Relaxed point defects in TlPb2Cl5 (P21/c)

Each is one defect in a periodic cell, named by the atoms that it adds and removes. Nearby atoms may have rearranged, and its site needn't be the most stable one. Unless it was free, the lattice is the bulk crystal's, which may come from another functional.

One interstitial Pb atom (Cl40Pb17Tl8, charge +2), relaxed in r2SCAN+rVV10:
65
Lattice="8.9158 -7.8509 0.0005 8.9158 7.8509 0.0005 -0.0427 0 12.4002" pbc="T T T"
Pb 6.663 -3.415 0.047
Cl 6.917 -0.37 0.022
Cl 4.035 -2.766 1.061
Cl 12.989 -2.519 1.072
Cl 9.38 5.294 1.096
Cl 9.285 -2.666 1.156
Tl 4.278 -0.212 1.964
Tl 13.461 0.462 2.047
Pb 8.963 0.1 2.145
Cl 7.415 2.68 2.112
Pb 8.852 -7.707 2.153
Cl 6.913 -5.185 2.321
Pb 4.685 2.902 2.384
Cl 10.824 -5.403 2.71
Cl 10.981 2.424 2.749
Cl 6.81 -1.495 3.397
Cl 15.779 -1.547 3.37
Cl 2.011 -1.222 3.844
Cl 10.814 -1.255 3.91
Pb 8.769 -3.734 4.015
Pb 9.017 4.125 4.073
Tl 4.409 -3.66 4.19
Tl 13.112 -2.92 4.839
Cl 8.521 -6.545 5.003
Cl 8.526 1.361 5.012
Cl 4.823 1.527 5.046
Cl 13.717 1.278 5.111
Pb 2.264 0.571 6.091
Pb 11.09 0.6 6.13
Cl 10.837 -4.222 6.187
Cl 6.885 -3.611 6.203
Pb 6.624 -0.495 6.235
Cl 10.93 3.623 6.202
Cl 6.951 4.239 6.221
Pb 15.651 -0.494 6.29
Cl 4.067 -1.34 7.196
Cl 12.964 -1.4 7.282
Cl 9.336 6.55 7.346
Cl 9.215 -1.288 7.363
Pb 8.857 -4.058 8.322
Tl 13.414 3.544 8.309
Pb 8.964 3.76 8.363
Cl 6.8 1.216 8.535
Cl 15.842 1.236 8.501
Tl 4.575 3.516 8.451
Cl 2.065 1.527 8.981
Cl 10.916 1.464 8.978
Cl 6.796 -2.462 9.617
Cl 6.856 5.437 9.586
Cl 10.829 -2.661 9.999
Cl 10.888 5.132 10.037
Pb 8.935 7.699 10.136
Pb 8.772 -0.178 10.184
Tl 4.358 -0.387 10.253
Tl 13.227 -0.361 10.334
Cl 8.424 2.633 11.126
Cl 8.439 -5.257 11.153
Cl 13.687 2.499 11.337
Cl 4.832 2.447 11.843
Pb 10.952 -4.455 12.132
Pb 11.055 3.232 12.226
Cl 15.83 -0.246 12.348
Cl 10.811 0.246 12.345
Pb 6.823 4.701 12.339
Cl 1.914 0.321 12.351

One interstitial Pb atom (Cl40Pb17Tl8, charge +3, atomic moments summing to 0.8 μB), relaxed in r2SCAN+rVV10:
65
Lattice="8.9158 -7.8509 0.0005 8.9158 7.8509 0.0005 -0.0427 0 12.4002" pbc="T T T"
Pb 6.628 -3.541 0.039
Cl 2.532 0.364 0.296
Cl 6.31 -0.119 0.408
Cl 9.131 -2.485 1.067
Cl 9.494 5.386 1.063
Cl 13.166 -2.69 1.268
Cl 4.056 -3.157 1.367
Pb 4.722 2.2 1.46
Tl 13.449 0.474 1.928
Pb 8.889 -7.546 2.17
Pb 8.914 0.246 2.243
Cl 7.279 2.884 2.176
Cl 6.98 -5.233 2.317
Tl 4.188 -0.789 2.431
Cl 10.897 -5.195 2.761
Cl 10.884 2.358 2.775
Cl 15.89 -1.419 3.372
Cl 6.776 -1.602 3.483
Cl 10.752 -1.258 3.85
Cl 1.931 -1.262 3.988
Pb 8.837 -3.736 4.086
Pb 8.987 4.161 4.108
Tl 13.156 -3.197 4.434
Tl 4.433 -3.796 4.5
Cl 4.778 1.253 4.579
Cl 8.565 -6.529 5.008
Cl 13.711 1.191 4.991
Cl 8.465 1.344 4.983
Pb 11.107 0.537 6.083
Cl 10.803 -4.155 6.233
Pb 2.262 0.66 6.161
Cl 6.959 4.26 6.179
Cl 6.912 -3.642 6.325
Pb 6.622 -0.508 6.252
Pb 15.616 -0.537 6.254
Cl 10.873 3.573 6.261
Cl 4.052 -1.325 7.173
Cl 12.974 -1.35 7.223
Cl 9.364 6.591 7.346
Cl 9.195 -1.256 7.414
Tl 4.535 3.608 8.207
Pb 8.839 -4.082 8.392
Pb 8.903 3.715 8.396
Tl 13.342 3.65 8.418
Cl 6.875 1.296 8.467
Cl 15.925 1.241 8.552
Cl 10.891 1.427 9.008
Cl 2.042 1.569 8.987
Cl 6.906 5.52 9.537
Cl 6.805 -2.413 9.732
Cl 10.819 -2.532 10.008
Cl 10.902 5.115 10.049
Pb 8.937 7.655 10.026
Pb 8.854 -0.17 10.137
Tl 4.411 -0.224 10.19
Tl 13.273 -0.39 10.252
Cl 8.366 2.606 11.19
Cl 4.821 2.873 11.189
Cl 8.558 -5.276 11.295
Cl 13.671 2.461 11.34
Pb 10.92 -4.121 12.236
Pb 10.952 3.195 12.21
Cl 15.887 -0.164 12.35
Cl 10.784 0.242 12.383
Pb 6.907 4.858 12.373

One interstitial Pb atom (Cl40Pb17Tl8, charge +1, atomic moments summing to 0.5 μB), loosely relaxed in r2SCAN+rVV10:
65
Lattice="8.9158 -7.8509 0.0005 8.9158 7.8509 0.0005 -0.0427 0 12.4002" pbc="T T T"
Pb 6.675 -3.444 0.045
Cl 6.873 -0.347 0.002
Cl 4.057 -2.803 1.04
Cl 12.983 -2.506 0.997
Cl 9.368 5.247 1.072
Cl 9.284 -2.679 1.169
Tl 4.346 -0.114 1.988
Tl 13.478 0.46 2.017
Pb 8.88 -7.766 2.134
Cl 7.316 2.664 2.124
Pb 8.919 0.099 2.152
Cl 6.903 -5.207 2.314
Cl 10.979 2.398 2.736
Pb 4.583 3.051 2.719
Cl 10.742 -5.469 2.775
Cl 15.803 -1.551 3.348
Cl 6.82 -1.524 3.409
Cl 1.957 -1.273 3.861
Cl 10.75 -1.235 3.888
Pb 8.786 -3.751 4.009
Pb 8.99 4.095 4.015
Tl 4.395 -3.647 4.149
Tl 13.193 -2.552 4.904
Cl 8.471 -6.572 5.03
Cl 8.515 1.322 5.005
Cl 13.706 1.252 5.076
Cl 4.835 1.414 5.064
Cl 10.866 -4.196 6.132
Pb 2.22 0.555 6.078
Cl 6.875 -3.639 6.22
Pb 11.099 0.603 6.169
Cl 10.919 3.606 6.19
Cl 6.995 4.216 6.18
Pb 6.646 -0.571 6.254
Pb 15.614 -0.5 6.349
Cl 4.054 -1.353 7.196
Cl 9.249 -1.307 7.382
Cl 9.328 6.545 7.352
Cl 12.965 -1.121 7.635
Pb 8.899 -4.09 8.333
Tl 13.407 3.531 8.317
Tl 4.551 3.552 8.267
Pb 8.958 3.754 8.364
Cl 6.843 1.207 8.493
Cl 15.892 1.261 8.511
Cl 2.058 1.517 8.923
Cl 10.888 1.486 9.004
Cl 6.805 -2.484 9.607
Cl 6.879 5.453 9.57
Cl 10.901 5.124 10.028
Cl 10.811 -2.7 10.056
Tl 4.391 -0.334 10.245
Pb 8.772 -0.182 10.188
Pb 8.931 7.698 10.155
Tl 13.199 -0.471 10.53
Cl 8.428 2.615 11.128
Cl 8.51 -5.265 11.175
Cl 4.81 2.663 11.212
Cl 13.716 2.467 11.314
Pb 11.099 -4.5 12.184
Pb 11.092 3.256 12.224
Cl 1.981 0.302 12.341
Pb 6.738 4.585 12.307
Cl 15.865 -0.285 12.354
Cl 10.762 0.249 12.367

Cl in place of one Tl atom (Cl41Pb16Tl7, charge +2), loosely relaxed in r2SCAN+rVV10:
64
Lattice="8.9158 -7.8509 0.0005 8.9158 7.8509 0.0005 -0.0427 0 12.4002" pbc="T T T"
Cl 7.102 -0.385 0.033
Cl 15.827 -0.263 0.009
Pb 6.964 -3.396 0.095
Pb 6.595 4.483 0.064
Cl 4.116 -2.317 0.933
Cl 12.991 -2.566 1.069
Cl 9.257 5.241 1.138
Cl 9.422 -2.639 1.319
Cl 4.244 -0.624 1.971
Pb 8.898 -7.688 2.14
Tl 13.464 0.466 2.085
Cl 6.97 2.658 2.243
Pb 8.986 0.207 2.253
Cl 7.027 -5.135 2.403
Cl 10.921 2.504 2.721
Cl 10.995 -5.557 2.816
Cl 15.701 -1.439 3.452
Cl 7.022 -1.461 3.679
Cl 11.026 -1.158 3.882
Pb 8.786 4.162 3.946
Tl 13.419 -3.817 3.966
Cl 1.639 -1.351 4.011
Pb 9.059 -3.813 4.057
Tl 4.281 -3.483 4.171
Cl 5.039 1.119 5.028
Cl 8.47 1.281 5.15
Cl 8.514 -6.423 5.231
Cl 13.769 1.491 5.193
Pb 2.179 0.588 6.058
Pb 11.253 0.607 6.097
Cl 11.005 -4.22 6.203
Cl 6.817 -3.452 6.247
Pb 6.713 -0.568 6.169
Cl 10.898 3.661 6.156
Cl 6.857 4.251 6.193
Pb 15.496 -0.54 6.32
Cl 4.353 -1.369 7.099
Cl 9.089 -1.308 7.163
Cl 12.928 -1.292 7.348
Cl 9.28 6.583 7.359
Cl 6.739 0.965 8.301
Tl 4.505 3.602 8.285
Pb 8.94 3.845 8.258
Pb 8.922 -4.206 8.405
Tl 13.419 3.543 8.419
Cl 15.739 1.288 8.572
Cl 2.02 1.418 8.894
Cl 10.91 1.501 8.993
Cl 6.793 5.448 9.594
Cl 6.891 -2.516 9.666
Cl 10.788 -2.694 10.036
Cl 10.797 5.161 10.04
Pb 8.881 -0.262 10.236
Pb 8.818 7.631 10.199
Tl 13.284 -0.276 10.344
Tl 4.379 -0.371 10.423
Cl 8.273 2.534 10.973
Cl 8.532 -5.225 11.177
Cl 4.782 2.539 11.273
Cl 13.533 2.865 11.701
Pb 10.749 3.196 12.169
Cl 1.811 0.297 12.296
Pb 11.208 -4.568 12.354
Cl 10.773 0.271 12.369

Cl in place of one Tl atom (Cl41Pb16Tl7, charge -2), loosely relaxed in r2SCAN+rVV10:
64
Lattice="8.9158 -7.8509 0.0005 8.9158 7.8509 0.0005 -0.0427 0 12.4002" pbc="T T T"
Pb 11.269 -4.65 0.021
Cl 15.818 -0.417 0.023
Cl 10.846 0.328 0.027
Pb 6.646 -3.384 0.123
Cl 7.12 -0.34 0.093
Pb 6.451 4.098 0.078
Cl 12.9 -2.433 0.866
Cl 4.076 -2.456 0.976
Cl 4.626 1.93 1.161
Cl 9.238 5.203 1.173
Cl 9.304 -2.713 1.286
Tl 13.452 0.354 2.132
Pb 8.887 -7.827 2.182
Pb 8.974 0.07 2.305
Cl 6.805 -5.156 2.379
Cl 7.409 2.62 2.431
Cl 10.693 -5.497 2.831
Cl 11.111 2.462 2.818
Cl 15.7 -1.593 3.455
Cl 6.873 -1.475 3.497
Tl 4.463 3.837 3.649
Cl 1.939 -1.273 3.875
Cl 11.05 -1.318 3.923
Pb 8.79 -3.811 4.035
Tl 4.397 -3.449 4.112
Pb 9.046 4.101 4.061
Cl 8.42 -6.62 5.073
Cl 4.817 1.233 5.08
Cl 8.623 1.252 5.144
Cl 13.756 1.328 5.194
Pb 2.202 0.489 6.1
Cl 10.741 -4.261 6.155
Pb 11.208 0.447 6.168
Cl 7.034 4.167 6.162
Cl 6.824 -3.658 6.284
Pb 6.61 -0.583 6.318
Pb 15.525 -0.63 6.311
Cl 10.998 3.555 6.263
Cl 4.026 -1.357 7.317
Cl 12.973 -1.467 7.374
Cl 9.25 -1.371 7.388
Cl 9.294 6.486 7.356
Tl 4.534 3.321 7.638
Pb 8.879 -4.117 8.443
Tl 13.382 3.587 8.395
Pb 8.939 3.714 8.416
Cl 6.928 1.241 8.523
Cl 15.737 1.171 8.541
Cl 1.921 1.464 8.927
Cl 10.984 1.405 9.022
Cl 6.933 5.372 9.622
Cl 6.751 -2.412 9.679
Cl 10.905 5.126 10.072
Cl 10.603 -2.646 10.187
Pb 8.871 -0.222 10.241
Pb 8.763 7.663 10.227
Tl 13.189 -0.608 10.446
Cl 4.552 3.158 10.56
Tl 4.44 -0.039 10.891
Cl 8.42 -5.269 11.226
Cl 8.488 2.601 11.186
Cl 13.708 2.464 11.471
Cl 1.758 0.237 12.374
Pb 11.161 3.443 12.363

Cl in place of one Tl atom (Cl41Pb16Tl7, charge +1, atomic moments summing to 0.8 μB), loosely relaxed in r2SCAN+rVV10:
64
Lattice="8.9158 -7.8509 0.0005 8.9158 7.8509 0.0005 -0.0427 0 12.4002" pbc="T T T"
Cl 7.086 -0.357 0.001
Cl 15.834 -0.255 0.011
Pb 7.003 -3.346 0.104
Pb 6.594 4.503 0.075
Cl 4.157 -2.368 0.905
Cl 12.99 -2.557 1.064
Cl 9.261 5.236 1.157
Cl 9.473 -2.638 1.276
Cl 4.22 -0.682 1.965
Tl 13.423 0.445 2.109
Pb 8.918 -7.681 2.166
Pb 8.925 0.182 2.271
Cl 6.926 2.67 2.254
Cl 7.05 -5.153 2.363
Cl 10.94 2.53 2.731
Cl 11.009 -5.557 2.776
Cl 15.695 -1.449 3.436
Cl 7.043 -1.551 3.526
Cl 11.022 -1.156 3.877
Pb 8.995 -3.81 4.04
Tl 13.401 -3.809 3.978
Cl 1.65 -1.371 4.025
Pb 8.787 4.12 3.972
Tl 4.288 -3.421 4.255
Cl 4.919 1.171 5.01
Cl 8.496 1.291 5.08
Cl 8.522 -6.472 5.154
Cl 13.736 1.477 5.172
Pb 2.225 0.546 6.076
Pb 11.199 0.583 6.115
Cl 10.986 -4.235 6.184
Cl 6.875 -3.557 6.226
Pb 6.67 -0.575 6.211
Cl 10.863 3.642 6.178
Cl 6.845 4.248 6.186
Pb 15.5 -0.518 6.298
Cl 4.162 -1.406 7.167
Cl 9.216 -1.33 7.262
Cl 12.94 -1.295 7.344
Cl 9.243 6.561 7.369
Tl 4.501 3.587 8.252
Pb 8.905 3.835 8.298
Pb 8.956 -4.139 8.365
Cl 6.792 1.066 8.423
Tl 13.429 3.557 8.396
Cl 15.739 1.273 8.559
Cl 2.032 1.423 8.911
Cl 10.912 1.532 9.012
Cl 6.897 -2.5 9.648
Cl 6.77 5.436 9.613
Cl 10.833 -2.706 10.065
Cl 10.768 5.167 10.051
Pb 8.879 -0.241 10.185
Pb 8.834 7.641 10.197
Tl 13.304 -0.249 10.332
Tl 4.407 -0.354 10.39
Cl 8.311 2.567 11.062
Cl 8.527 -5.215 11.176
Cl 4.802 2.555 11.261
Cl 13.567 2.931 11.675
Pb 10.783 3.202 12.214
Pb 11.22 -4.583 12.34
Cl 1.812 0.286 12.282
Cl 10.789 0.299 12.374

Cl in place of one Pb atom (Cl41Pb15Tl8, charge +1), loosely relaxed in r2SCAN+rVV10:
64
Lattice="8.9158 -7.8509 0.0005 8.9158 7.8509 0.0005 -0.0427 0 12.4002" pbc="T T T"
Cl 6.962 -0.436 0.035
Pb 6.859 -3.459 0.079
Cl 1.89 0.121 0.114
Cl 15.862 0.104 0.065
Pb 6.685 3.979 0.065
Cl 8.785 5.205 0.905
Cl 4.165 -2.56 1.007
Cl 13.709 -2.519 0.979
Cl 9.401 -2.674 1.282
Tl 4.384 0.391 2.032
Pb 9.036 -0.035 2.103
Tl 13.519 0.484 2.165
Pb 8.882 -7.467 2.26
Cl 6.856 2.63 2.275
Cl 6.908 -5.08 2.471
Cl 10.945 2.548 2.752
Cl 10.911 -5.479 2.926
Cl 6.842 -1.432 3.444
Cl 15.763 -1.379 3.546
Cl 1.779 -1.348 3.763
Cl 11.009 -1.227 3.879
Pb 8.969 -3.706 4.015
Tl 4.367 -3.459 4.094
Pb 8.888 4.09 4.099
Tl 13.238 -3.546 4.18
Cl 8.524 1.318 4.98
Cl 8.452 -6.429 5.228
Cl 4.813 1.408 5.189
Cl 13.672 1.451 5.212
Pb 11.146 0.512 6.149
Pb 2.191 0.558 6.066
Cl 10.919 -4.265 6.237
Cl 6.799 -3.569 6.18
Pb 6.599 -0.524 6.236
Cl 10.788 3.681 6.194
Pb 15.521 -0.523 6.275
Cl 6.905 4.234 6.286
Cl 4.036 -1.372 7.219
Cl 12.98 -1.428 7.224
Cl 9.264 -1.382 7.382
Cl 9.171 6.548 7.498
Pb 8.595 -4.419 8.217
Tl 4.501 3.411 8.227
Tl 13.323 3.541 8.24
Pb 8.978 3.841 8.345
Cl 6.873 1.247 8.568
Cl 15.666 1.238 8.63
Cl 2.077 1.383 8.874
Cl 10.821 1.491 8.98
Cl 10.678 -2.466 9.45
Cl 6.804 -2.524 9.599
Cl 10.919 5.1 10.062
Cl 6.741 5.2 10.148
Pb 8.671 -0.175 10.164
Tl 4.212 -0.525 10.309
Tl 13.346 -0.289 10.405
Pb 8.882 -7.814 10.477
Cl 11.757 -3.285 10.966
Cl 8.772 -5.085 11.087
Cl 13.688 2.606 11.329
Cl 8.501 2.502 11.373
Cl 4.939 2.332 11.613
Cl 10.908 0.245 12.345
Pb 11.263 3.405 12.349

Cl in place of one Pb atom (Cl41Pb15Tl8, charge -1), loosely relaxed in r2SCAN+rVV10:
64
Lattice="8.9158 -7.8509 0.0005 8.9158 7.8509 0.0005 -0.0427 0 12.4002" pbc="T T T"
Cl 6.892 -0.277 0.022
Cl 15.888 -0.256 0.038
Pb 6.767 -3.438 0.064
Pb 6.642 4.606 0.189
Cl 4.115 -2.564 1.014
Cl 9.295 5.218 1.216
Cl 9.301 -2.619 1.258
Cl 13.143 -2.401 1.251
Tl 4.425 0.445 2.043
Tl 13.483 0.451 2.072
Pb 9.041 -7.638 2.185
Pb 8.914 0.021 2.159
Cl 6.941 -5.157 2.352
Cl 6.894 2.745 2.376
Cl 10.966 2.445 2.783
Cl 10.93 -5.461 2.923
Cl 6.757 -1.433 3.468
Cl 15.84 -1.443 3.496
Cl 2.013 -1.246 3.835
Cl 10.87 -1.238 3.915
Pb 8.916 -3.764 3.962
Pb 8.861 4.052 4.005
Tl 4.353 -3.552 4.117
Tl 13.248 -3.46 4.057
Cl 8.509 1.303 5.028
Cl 8.44 -6.51 5.1
Cl 4.822 1.444 5.211
Cl 13.704 1.367 5.202
Pb 2.195 0.61 6.036
Cl 10.81 -4.192 6.231
Cl 6.851 -3.6 6.217
Pb 11.116 0.526 6.152
Cl 10.872 3.599 6.204
Cl 6.944 4.213 6.201
Pb 15.544 -0.56 6.319
Pb 6.6 -0.541 6.289
Cl 4.009 -1.378 7.198
Cl 12.934 -1.416 7.277
Cl 9.207 -1.303 7.41
Cl 9.263 6.522 7.359
Tl 4.536 3.437 8.03
Tl 13.363 3.531 8.269
Pb 8.771 -4.142 8.369
Pb 8.888 3.837 8.378
Cl 15.733 1.247 8.545
Cl 6.869 1.263 8.555
Cl 2.003 1.399 8.858
Cl 10.942 1.442 8.998
Cl 6.757 -2.44 9.618
Cl 6.785 5.375 9.619
Cl 10.684 -2.548 9.996
Cl 10.917 5.097 10.05
Tl 4.186 -0.49 10.302
Pb 8.76 -0.038 10.252
Pb 17.764 -0.003 10.289
Tl 13.228 -0.459 10.369
Cl 12.168 -4.031 10.951
Cl 8.6 -5.203 11.178
Cl 8.494 2.645 11.222
Cl 13.713 2.483 11.392
Cl 4.839 2.378 11.652
Pb 11.152 3.349 12.344
Cl 1.896 0.236 12.381
Cl 10.819 0.288 12.398

Cl in place of one Pb atom (Cl41Pb15Tl8, charge -3), relaxed in r2SCAN+rVV10:
64
Lattice="8.9158 -7.8509 0.0005 8.9158 7.8509 0.0005 -0.0427 0 12.4002" pbc="T T T"
Cl 10.867 0.21 0.02
Pb 6.674 4.43 0.066
Cl 4.044 -2.371 0.58
Cl 13.035 -2.523 0.934
Cl 9.338 5.177 1.106
Cl 9.213 -2.724 1.226
Cl 8.416 -6.559 2.115
Tl 4.378 0.305 2.119
Tl 14.111 0.53 2.113
Pb 8.96 0.159 2.291
Cl 6.987 2.675 2.368
Cl 6.015 -4.423 2.471
Cl 11.423 -5.199 2.795
Cl 11.058 2.475 2.787
Cl 15.853 -1.54 3.54
Cl 6.785 -1.276 3.474
Pb 8.703 -4.467 3.614
Cl 2 -1.222 3.81
Cl 11.015 -1.15 3.776
Pb 8.946 4.305 3.822
Tl 13.29 -3.351 4.178
Tl 4.214 -3.305 4.495
Cl 8.594 1.274 5.031
Cl 4.858 1.425 5.261
Cl 13.821 1.382 5.296
Cl 8.461 -6.474 5.652
Cl 10.926 -4.251 6.116
Pb 2.24 0.462 6.058
Pb 11.22 0.484 6.058
Cl 6.865 -3.56 6.19
Cl 10.863 3.519 6.245
Cl 7.016 4.107 6.202
Pb 6.707 -0.566 6.256
Pb 15.583 -0.702 6.383
Cl 12.939 -1.527 7.225
Cl 4.062 -1.417 7.257
Cl 9.318 -1.363 7.355
Cl 9.325 6.424 7.405
Pb 8.952 -4.158 8.109
Tl 4.57 3.356 8.135
Tl 13.467 3.43 8.337
Pb 8.917 3.674 8.365
Cl 6.97 1.195 8.568
Cl 15.629 1.021 8.674
Cl 2.028 1.426 8.863
Cl 10.985 1.362 8.984
Cl 6.827 -2.471 9.54
Cl 6.792 5.22 9.566
Cl 10.791 -2.793 10.031
Cl 10.908 5.021 10.038
Pb 8.928 -0.257 10.261
Tl 13.217 -0.578 10.393
Tl 4.306 -0.414 10.354
Pb 8.885 7.714 10.366
Cl 8.488 -5.283 11.061
Cl 8.528 2.521 11.222
Cl 4.769 2.521 11.333
Cl 13.72 2.411 11.393
Cl 15.737 -0.512 12.207
Cl 2.016 0.358 12.272
Pb 11.119 3.329 12.347
Pb 11.1 -4.581 12.374
Pb 6.568 -3.379 12.354
Cl 6.936 -0.361 12.399

Cl in place of one Pb atom (Cl41Pb15Tl8, charge -2, atomic moments summing to 0.8 μB), relaxed in r2SCAN+rVV10:
64
Lattice="8.9158 -7.8509 0.0005 8.9158 7.8509 0.0005 -0.0427 0 12.4002" pbc="T T T"
Cl 15.872 -0.276 0.016
Pb 6.779 -3.464 0.064
Cl 7.007 -0.429 0.067
Pb 6.487 4.483 0.11
Cl 4.137 -2.559 1.012
Cl 9.212 5.206 1.194
Cl 9.331 -2.682 1.339
Cl 13.117 -2.413 1.37
Tl 4.415 0.481 1.997
Tl 13.508 0.478 2.026
Pb 9.014 -7.68 2.152
Pb 8.951 -0.038 2.176
Cl 6.934 -5.168 2.363
Cl 6.869 2.784 2.395
Cl 10.983 2.458 2.781
Cl 10.913 -5.496 2.973
Cl 6.776 -1.459 3.471
Cl 15.827 -1.414 3.531
Cl 1.968 -1.267 3.839
Cl 10.882 -1.249 3.946
Pb 8.897 -3.781 4.014
Pb 8.856 4.085 3.97
Tl 4.355 -3.544 4.141
Tl 13.265 -3.452 4.136
Cl 8.506 1.321 5.003
Cl 8.416 -6.522 5.113
Cl 4.81 1.426 5.137
Cl 13.713 1.34 5.184
Pb 2.176 0.627 6.014
Pb 11.105 0.558 6.142
Cl 10.784 -4.173 6.245
Cl 6.833 -3.596 6.239
Cl 10.89 3.606 6.185
Cl 6.974 4.228 6.179
Pb 6.572 -0.528 6.256
Pb 15.546 -0.558 6.373
Cl 3.986 -1.373 7.164
Cl 12.899 -1.391 7.322
Cl 9.16 -1.264 7.289
Cl 9.3 6.547 7.332
Tl 4.517 3.418 7.982
Tl 13.381 3.506 8.297
Pb 8.904 3.831 8.376
Pb 8.833 -4.025 8.469
Cl 6.806 1.312 8.473
Cl 15.776 1.287 8.546
Cl 2.025 1.455 8.873
Cl 10.938 1.446 8.967
Cl 6.882 5.476 9.54
Cl 6.685 -2.431 9.609
Cl 10.942 5.097 10.019
Cl 10.329 -2.349 10.158
Pb 8.75 -0.041 10.191
Tl 4.163 -0.449 10.259
Pb 17.727 -0.006 10.271
Tl 13.059 -0.71 10.422
Cl 12.676 -3.828 10.817
Cl 8.602 -5.219 11.204
Cl 8.517 2.721 11.178
Cl 13.699 2.466 11.414
Cl 5.138 2.046 11.792
Pb 11.141 3.386 12.347
Cl 1.892 0.203 12.386
Cl 10.772 0.334 12.396

Tl in place of one Cl atom (Cl39Pb16Tl9, charge +2), loosely relaxed in r2SCAN+rVV10:
64
Lattice="8.9158 -7.8509 0.0005 8.9158 7.8509 0.0005 -0.0427 0 12.4002" pbc="T T T"
Pb 6.642 -3.419 0.041
Pb 6.669 4.457 0.08
Cl 13.031 -2.5 1.022
Cl 4.13 -2.516 1.056
Cl 9.342 5.354 1.079
Cl 9.259 -2.602 1.201
Pb 8.978 0.1 1.957
Tl 13.451 0.449 1.997
Pb 8.906 -7.465 2.108
Tl 4.583 0.395 2.135
Cl 6.908 -5.056 2.334
Cl 7.044 2.738 2.507
Cl 10.985 -5.315 2.765
Cl 10.867 2.481 2.773
Cl 15.794 -1.37 3.37
Cl 6.944 -1.309 3.701
Cl 10.892 -1.206 3.818
Cl 2.046 -1.096 3.757
Pb 9.085 4.54 3.777
Pb 8.943 -3.657 4.031
Tl 4.348 -3.565 4.125
Tl 13.298 -3.5 4.11
Cl 8.544 -6.516 4.985
Cl 13.711 1.375 5.144
Tl 7.798 1.554 5.273
Cl 4.874 1.346 5.354
Pb 11.268 0.411 6.122
Pb 2.186 0.566 6.143
Cl 10.648 3.43 6.09
Cl 6.998 4.237 6.146
Cl 10.909 -4.24 6.187
Cl 6.867 -3.821 6.197
Pb 15.602 -0.477 6.261
Pb 6.403 -1.148 6.746
Cl 3.773 -1.646 7.182
Cl 13.012 -1.431 7.203
Cl 9.244 -1.371 7.264
Cl 9.258 6.546 7.372
Tl 13.402 3.341 8.326
Tl 4.586 3.444 8.257
Pb 9.025 -4.126 8.392
Cl 7.069 1.313 8.419
Pb 8.994 3.822 8.452
Cl 15.812 1.185 8.551
Cl 10.965 1.406 8.953
Cl 2.048 1.474 8.959
Cl 6.746 -2.386 9.444
Cl 6.845 5.367 9.676
Cl 10.85 -2.672 10.013
Cl 10.905 5.167 10.108
Pb 8.886 -0.146 10.161
Pb 8.83 7.701 10.246
Tl 13.298 -0.468 10.325
Tl 4.233 -0.439 10.429
Cl 8.516 -5.218 11.179
Cl 8.532 2.575 11.257
Cl 4.833 2.535 11.359
Cl 13.717 2.498 11.371
Pb 11.19 -4.43 12.293
Cl 10.877 0.263 12.34
Pb 11.15 3.391 12.336
Cl 6.895 -0.318 12.388
Cl 15.81 -0.281 12.396
Cl 1.974 0.382 12.394

Tl in place of one Cl atom (Cl39Pb16Tl9, charge +4), relaxed in r2SCAN+rVV10:
64
Lattice="8.9158 -7.8509 0.0005 8.9158 7.8509 0.0005 -0.0427 0 12.4002" pbc="T T T"
Cl 15.719 -0.343 0.004
Pb 6.704 4.313 0.071
Pb 6.692 -3.359 0.163
Cl 1.801 0.385 0.177
Cl 4.073 -2.422 0.954
Cl 9.19 5.271 1.231
Cl 9.546 -2.877 1.33
Tl 4.95 0.502 1.69
Pb 9.137 0.085 2.036
Tl 13.441 0.714 2.004
Pb 17.546 -0.017 2.099
Cl 7.363 2.398 2.086
Cl 13.196 -3.804 2.315
Cl 6.929 -5.094 2.458
Cl 10.989 2.543 2.8
Tl 2.361 1.987 3.17
Cl 6.899 -1.462 3.301
Cl 15.354 -1.386 3.482
Cl 11.426 -1.144 3.818
Cl 1.695 -1.207 4.017
Pb 8.871 3.991 4.016
Pb 8.572 -3.563 4.091
Tl 4.19 -3.225 4.109
Tl 13.277 -2.812 4.694
Cl 4.626 1.055 4.816
Cl 8.548 1.282 4.97
Cl 8.67 -6.302 5.182
Cl 13.719 1.657 5.244
Cl 11.346 -4.232 5.732
Cl 6.397 4.021 5.854
Pb 11.15 0.752 6.085
Cl 6.783 -3.526 6.202
Pb 6.637 -0.488 6.245
Pb 15.601 -0.153 6.237
Cl 10.793 3.697 6.188
Pb 2.262 0.293 6.39
Cl 13.036 -1.438 7.008
Cl 9.321 -1.4 7.163
Cl 4.118 -1.391 7.436
Cl 9.117 6.511 7.438
Pb 8.787 -4.038 8.339
Tl 13.384 3.528 8.276
Tl 4.554 3.43 8.41
Cl 6.933 1.248 8.469
Pb 8.905 3.732 8.506
Cl 15.755 1.297 8.603
Cl 10.947 1.53 8.913
Cl 2.01 1.511 9.142
Cl 6.901 -2.464 9.603
Cl 6.768 5.348 9.675
Cl 10.843 -2.679 9.928
Pb 8.934 -0.214 10.032
Cl 10.769 5.2 10.084
Tl 13.309 -0.26 10.221
Pb 8.781 7.633 10.218
Tl 4.284 -0.538 10.457
Cl 8.417 -5.21 11.155
Cl 8.508 2.655 11.169
Cl 4.829 2.45 11.41
Cl 13.726 2.595 11.423
Pb 10.984 -4.592 11.934
Cl 7.191 -0.399 12.348
Cl 10.924 0.279 12.283
Pb 11.173 3.436 12.326
